Relaxed structures from a DFT study of the aqueous cleavage of the Si-Si bond of SiH2(OH)-SiF3 (a cluster model of silicon) by water; 3 further explicit waters

They can include metastable forms and fragments. Learned potentials proposed many of the starting structures.

The reactants' complex (3 F, 11 H, 5 O and 2 Si atoms, singlet), relaxed in B3LYP-D4 in a continuum of water:
21
pbc="F F F"
O -0.642 0.821 -1.322
Si -1.607 1.434 -0.127
Si -1.317 0.174 1.827
F -1.179 0.937 3.236
F -2.687 -0.666 2.079
F -0.244 -1.023 1.785
O -0.783 -1.97 -1.748
O 1.843 -2.196 -0.966
O 1.959 0.492 -0.811
O 0.951 1.384 1.571
H 0.347 0.784 -1.189
H -2.999 1.272 -0.603
H -1.333 2.858 0.173
H -0.832 -0.993 -1.66
H -1.427 -2.308 -1.107
H 1.903 -2.619 -0.096
H 2.034 -0.5 -0.863
H 2.663 0.858 -1.368
H 1.473 1.136 0.773
H 0.992 2.351 1.62
H 0.884 -2.229 -1.206

The products' complex (3 F, 11 H, 5 O and 2 Si atoms, singlet), relaxed in B3LYP-D4 in a continuum of water:
21
pbc="F F F"
O 1.176 -0.177 1.28
Si 1.369 1.155 0.329
Si -0.476 -0.4 -2.431
F 1.079 -0.703 -2.205
F -0.843 -1.506 -3.548
F -1.334 -0.912 -1.187
O 1.419 -2.609 0.174
O -1.472 -0.255 2.247
O 0.114 1.325 -0.74
O -2.188 1.745 0.508
H 1.296 -1.082 0.876
H 2.599 1.066 -0.482
H 1.382 2.304 1.258
H 1.743 -2.523 -0.738
H 2.067 -3.182 0.613
H -1.497 -0.065 3.197
H -0.517 -0.29 2.017
H -0.767 1.574 -0.326
H -0.847 0.868 -3.029
H -2.046 1.072 1.221
H -2.257 2.596 0.967

An intermediate (3 F, 11 H, 5 O and 2 Si atoms, singlet), relaxed in B3LYP-D4 in a continuum of water:
21
pbc="F F F"
O -0.159 -1.102 -1.554
Si 1.433 -1.287 -1.141
Si -0.048 2.914 -1.625
F -0.468 1.456 -2.409
F 1.4 2.289 -0.968
F -0.976 2.575 -0.222
O -1.494 0.683 1.564
O 0.771 0.022 2.482
O -2.24 -1.313 0.2
O 1.906 -0.191 0.006
H -0.399 -0.242 -1.963
H 2.272 -1.121 -2.349
H 1.554 -2.618 -0.524
H 1.86 0.754 -0.258
H -1.836 -0.145 1.032
H -1.504 -1.372 -0.458
H -0.579 0.413 1.984
H -2.207 -2.141 0.706
H 0.751 -0.828 2.95
H 1.27 -0.145 1.644
H -1.309 1.398 0.901

An intermediate (3 F, 11 H, 5 O and 2 Si atoms, singlet), relaxed in B3LYP-D4 in a continuum of water:
21
pbc="F F F"
O -1.023 0.223 0.632
Si 0.273 1.238 0.849
Si -1.057 2.697 2.235
F -2.363 3.375 1.537
F -0.293 3.999 2.847
F -1.708 2.034 3.573
O 1.462 -0.009 -0.348
O -0.93 -2.028 -0.982
O 1.356 -2.597 0.448
O 0.404 -0.486 -2.848
H -0.952 -0.581 0.064
H 0.618 2.253 -0.174
H 1.304 0.935 1.869
H -0.092 0.238 -3.263
H 1.147 -0.111 -1.281
H 0.47 -2.629 0.023
H -1.757 -2.465 -1.233
H 1.537 -0.94 0
H 1.187 -2.698 1.397
H 0.986 -0.83 -3.545
H -0.568 -1.619 -1.799

An intermediate (3 F, 11 H, 5 O and 2 Si atoms, singlet), relaxed in B3LYP-D4 in a continuum of water:
21
pbc="F F F"
O -1.314 0.586 1.144
Si -1.181 -0.646 -0.137
Si -0.887 -2.584 -1.826
F -2.024 -2.926 -2.972
F -0.883 -4.016 -1.009
F 0.479 -2.777 -2.73
O 1.028 2.443 -0.88
O 2.462 -0.08 2.125
O 0.78 1.847 1.62
O -0.913 0.536 -1.324
H -2.054 1.209 1.053
H -0.034 -1.28 0.564
H -2.552 -1.184 0.058
H -0.139 1.326 1.481
H 0.713 3.328 -1.122
H 2.554 -0.281 3.07
H 2.052 -0.873 1.741
H 1.468 1.135 1.847
H 0.991 2.183 0.681
H -0.854 0.233 -2.241
H 0.304 1.821 -1.141
